Relaxed structures from a DFT study of perovskite SrZrO3; (001) film at 0% biaxial strain

They can include metastable forms, forms that only their symmetry keeps from distorting, and reference structures, such as a clean host or a free molecule. Many lattices were held, and may come from another functional. Learned potentials proposed many of the starting structures, and made any amorphous part.

A crystal, started in the perovskite structure (SrZrO3), relaxed in PBEsol while clamped as a (001) film:
{"group": "P2_1/m", "cell": {"a": 5.757, "b": 8.179, "c": 5.814, "beta": 90.04}, "sites": [["O", "2e", 0.0769, 0.75, 0.0205], ["O", "2e", 0.423, 0.75, 0.5201], ["O", "4f", 0.2132, 0.041, 0.2866], ["O", "4f", 0.2868, 0.0408, 0.7866], ["Sr", "2e", 0.0076, 0.25, 0.5329], ["Sr", "2e", 0.4925, 0.25, 0.0329], ["Zr", "2a", 0, 0, 0], ["Zr", "2d", 0.5, 0, 0.5]]}

A crystal, started in the perovskite structure (SrZrO3), relaxed in r2SCAN+rVV10 while clamped as a (001) film:
{"group": "P2_1/m", "cell": {"a": 5.778, "b": 8.2, "c": 5.822, "beta": 90.03}, "sites": [["O", "2e", 0.0747, 0.75, 0.0187], ["O", "2e", 0.4252, 0.75, 0.5185], ["O", "4f", 0.2134, 0.0395, 0.2864], ["O", "4f", 0.2866, 0.0394, 0.7864], ["Sr", "2e", 0.0066, 0.25, 0.5307], ["Sr", "2e", 0.4934, 0.25, 0.0307], ["Zr", "2a", 0, 0, 0], ["Zr", "2d", 0.5, 0, 0.5]]}

A crystal, started in the perovskite structure (SrZrO3), relaxed in LDA while clamped as a (001) film:
{"group": "P2_1/m", "cell": {"a": 5.705, "b": 8.11, "c": 5.768, "beta": 90.04}, "sites": [["O", "2e", 0.0795, 0.75, 0.0219], ["O", "2e", 0.4205, 0.75, 0.5215], ["O", "4f", 0.2116, 0.0425, 0.2881], ["O", "4f", 0.2884, 0.0422, 0.7881], ["Sr", "2e", 0.0082, 0.25, 0.5352], ["Sr", "2e", 0.4919, 0.25, 0.0353], ["Zr", "2a", 0, 0, 0], ["Zr", "2d", 0.5, 0, 0.5]]}
